Relaxed structures: Pnma Cd2GeAs4(100) on P-3m1 MgI2(0001)

1 cell of Cd2GeAs4(100) on 6 of MgI2(0001), with [010] along [1-100]; the film is strained by −2.1% and −3.0% in the plane and +2.7% along its normal. The learned potential PET-MAD placed the film on the substrate, for up to three pairs of terminations. DFT then relaxed up to 6 Å on each side of the interface, with the rest of the substrate held and the rest of the film rigid, and the same atoms of each slab alone.

The interface (56 As, 28 Cd, 14 Ge, 36 I and 18 Mg atoms), relaxed in r2SCAN+rVV10:
152
Lattice="0 7.1972 0 -12.466 0 0 0 0 57.6" pbc="T T F"
I -10.391 1.196 6.553
I -6.236 1.196 6.553
I -2.08 1.196 6.553
I -8.313 4.794 6.553
I -4.158 4.794 6.553
I -0.003 4.794 6.553
Mg -10.393 3.593 8.207
Mg -6.238 3.593 8.207
Mg -2.083 3.593 8.207
Mg -8.316 7.192 8.207
Mg -4.16 7.192 8.207
Mg -0.005 7.192 8.207
I -8.316 2.395 9.868
I -4.16 2.395 9.868
I -0.005 2.395 9.868
I -10.393 5.993 9.868
I -6.238 5.993 9.868
I -2.083 5.993 9.868
I -10.388 1.2 13.388
I -6.233 1.2 13.388
I -2.078 1.2 13.388
I -8.311 4.798 13.388
I -4.155 4.798 13.388
I 0 4.798 13.388
Mg -8.311 0 15.054
Mg -4.155 0 15.054
Mg 0 0 15.054
Mg -10.388 3.599 15.054
Mg -6.233 3.599 15.054
Mg -2.078 3.599 15.054
I -8.311 2.399 16.719
I -4.155 2.399 16.719
I 0 2.399 16.719
I -10.388 5.998 16.719
I -6.233 5.998 16.719
I -2.078 5.998 16.719
I -10.384 1.201 20.212
I -6.212 1.197 20.245
I -12.46 4.81 20.218
I -8.289 4.821 20.219
I -4.149 4.794 20.242
I -2.083 1.195 20.256
Mg -12.441 0.001 21.91
Mg -8.307 0.014 21.892
Mg -10.393 3.611 21.869
Mg -6.233 3.613 21.893
Mg -2.058 3.594 21.904
Mg -4.139 7.186 21.924
I -8.325 2.431 23.52
I -12.447 2.398 23.554
I -4.181 2.413 23.598
I -10.354 5.998 23.563
I -6.21 6.015 23.6
I -2.055 5.954 23.565
As -2.098 1.008 26.602
Ge -7.82 4.605 26.753
As -7.776 0.912 26.897
As -10.988 2.87 27.257
As -11.048 6.301 27.31
Cd -4.147 2.473 27.445
Cd -4.111 6.72 27.488
As -6.679 2.788 27.968
As -6.621 6.329 28.05
Ge -9.855 0.98 28.256
Cd -0.942 2.639 28.418
Cd -1.01 6.555 28.429
As -9.914 4.592 28.477
As -2.902 4.569 28.501
As -9.258 0.948 30.618
As -3.5 1.003 30.596
Cd -7.172 2.659 30.601
Cd -7.092 6.57 30.661
Ge -3.527 4.57 30.803
As -0.263 2.861 31.049
As -0.321 6.283 31.044
As -4.763 2.715 31.725
As -4.684 6.461 31.75
Ge -1.476 0.987 31.991
Cd -10.299 2.897 32.127
As -8.261 4.636 32.155
As -1.529 4.555 32.221
Cd -10.407 6.236 32.159
As -7.759 0.955 34.279
As -2.03 1.033 34.345
Cd -4.173 2.635 34.348
Cd -4.068 6.49 34.375
Ge -7.707 4.583 34.508
As -10.917 2.859 34.749
As -10.992 6.307 34.779
As -6.477 6.442 35.439
As -6.553 2.693 35.455
Ge -9.76 0.97 35.699
Cd -0.936 6.26 35.85
Cd -0.826 2.912 35.868
As -2.97 4.519 35.87
As -9.709 4.594 35.929
As -3.479 0.999 37.997
As -9.207 0.921 38.054
Cd -7.173 2.666 38.077
Cd -7.061 6.52 38.058
Ge -3.528 4.57 38.224
As -0.245 2.847 38.488
As -0.319 6.293 38.474
As -4.763 2.715 39.148
As -4.684 6.461 39.173
Ge -1.476 0.987 39.415
Cd -10.299 2.897 39.551
As -8.261 4.636 39.578
As -1.529 4.555 39.645
Cd -10.407 6.236 39.583
As -7.759 0.955 41.703
As -2.03 1.033 41.769
Cd -4.173 2.635 41.771
Cd -4.068 6.49 41.799
Ge -7.707 4.583 41.932
As -10.917 2.859 42.173
As -10.992 6.307 42.202
As -6.553 2.693 42.879
As -6.477 6.442 42.862
Ge -9.76 0.97 43.123
Cd -0.826 2.912 43.291
As -2.97 4.519 43.294
Cd -0.936 6.26 43.273
As -9.709 4.594 43.352
As -3.479 0.999 45.42
As -9.207 0.921 45.478
Cd -7.173 2.666 45.501
Cd -7.061 6.52 45.482
Ge -3.528 4.57 45.648
As -0.245 2.847 45.912
As -0.319 6.293 45.897
As -4.746 2.715 46.59
As -4.685 6.455 46.607
Ge -1.496 0.988 46.816
Cd -10.287 2.888 47.026
As -8.228 4.614 47.03
As -1.519 4.554 47.038
Cd -10.374 6.229 47.035
As -2.166 0.981 49.098
As -7.694 0.974 49.172
Cd -4.121 2.885 49.269
Cd -4.114 6.261 49.292
Ge -7.612 4.575 49.42
As -10.853 2.731 49.603
As -10.864 6.429 49.618
Cd -0.92 3.083 50.128
Cd -0.928 6.073 50.146
As -6.514 2.681 50.4
As -6.511 6.465 50.401
As -9.727 4.577 50.687
Ge -9.618 0.984 50.874
As -2.892 4.568 51.05

The strained slab of Pnma Cd2GeAs4(100) alone (56 As, 28 Cd and 14 Ge atoms), relaxed in r2SCAN+rVV10:
98
Lattice="0 7.1972 0 -12.466 0 0 0 0 38.4" pbc="T T F"
As -2.166 0.987 6.923
Ge -7.859 4.59 7.075
As -7.809 0.985 7.245
As -10.989 2.889 7.646
As -10.995 6.279 7.644
Cd -4.16 2.453 7.912
Cd -4.148 6.701 7.902
As -6.715 2.825 8.376
As -6.703 6.347 8.373
Ge -9.883 0.983 8.638
Cd -0.981 2.597 8.768
Cd -0.99 6.559 8.751
As -9.958 4.586 8.934
As -2.911 4.575 8.889
As -9.28 0.944 10.993
As -3.527 1.008 10.976
Cd -7.206 2.656 10.998
Cd -7.114 6.562 11.007
Ge -3.549 4.574 11.185
As -0.294 2.864 11.414
As -0.352 6.288 11.406
As -4.79 2.719 12.099
As -4.711 6.464 12.124
Ge -1.503 0.991 12.365
Cd -10.326 2.9 12.502
As -8.289 4.64 12.529
Cd -10.434 6.24 12.534
As -1.557 4.559 12.595
As -7.786 0.958 14.653
As -2.057 1.037 14.72
Cd -4.201 2.639 14.722
Cd -4.095 6.494 14.749
Ge -7.734 4.587 14.883
As -10.944 2.863 15.123
As -11.019 6.311 15.153
As -6.58 2.697 15.829
As -6.505 6.446 15.813
Ge -9.787 0.974 16.073
Cd -0.853 2.916 16.242
As -2.997 4.523 16.244
Cd -0.963 6.264 16.224
As -9.736 4.598 16.303
As -9.234 0.924 18.428
As -3.506 1.003 18.371
Cd -7.088 6.524 18.433
Cd -7.2 2.669 18.451
Ge -3.555 4.574 18.598
As -0.346 6.297 18.848
As -0.272 2.851 18.862
As -4.79 2.719 19.522
As -4.711 6.464 19.547
Ge -1.503 0.991 19.789
Cd -10.326 2.9 19.925
As -8.289 4.64 19.953
As -1.557 4.559 20.019
Cd -10.434 6.24 19.957
As -7.786 0.958 22.077
As -2.057 1.037 22.143
Cd -4.201 2.639 22.145
Cd -4.095 6.494 22.173
Ge -7.734 4.587 22.306
As -10.944 2.863 22.547
As -11.019 6.311 22.576
As -6.505 6.446 23.236
As -6.58 2.697 23.253
Ge -9.787 0.974 23.497
Cd -0.963 6.264 23.647
Cd -0.853 2.916 23.666
As -2.997 4.523 23.668
As -9.736 4.598 23.727
As -3.506 1.003 25.794
As -9.234 0.924 25.852
Cd -7.2 2.669 25.875
Cd -7.088 6.524 25.856
Ge -3.555 4.574 26.022
As -0.272 2.851 26.286
As -0.346 6.297 26.271
As -4.773 2.719 26.964
As -4.712 6.458 26.981
Ge -1.524 0.992 27.19
Cd -10.314 2.892 27.401
As -8.255 4.618 27.404
As -1.546 4.558 27.412
Cd -10.401 6.233 27.409
As -7.721 0.978 29.546
As -2.193 0.985 29.472
Cd -4.149 2.889 29.644
Cd -4.141 6.265 29.666
Ge -7.639 4.579 29.794
As -10.88 2.735 29.977
As -10.892 6.432 29.992
Cd -0.947 3.087 30.502
Cd -0.955 6.077 30.521
As -6.542 2.685 30.774
As -6.538 6.469 30.776
As -9.754 4.58 31.061
Ge -9.645 0.988 31.248
As -2.919 4.572 31.424
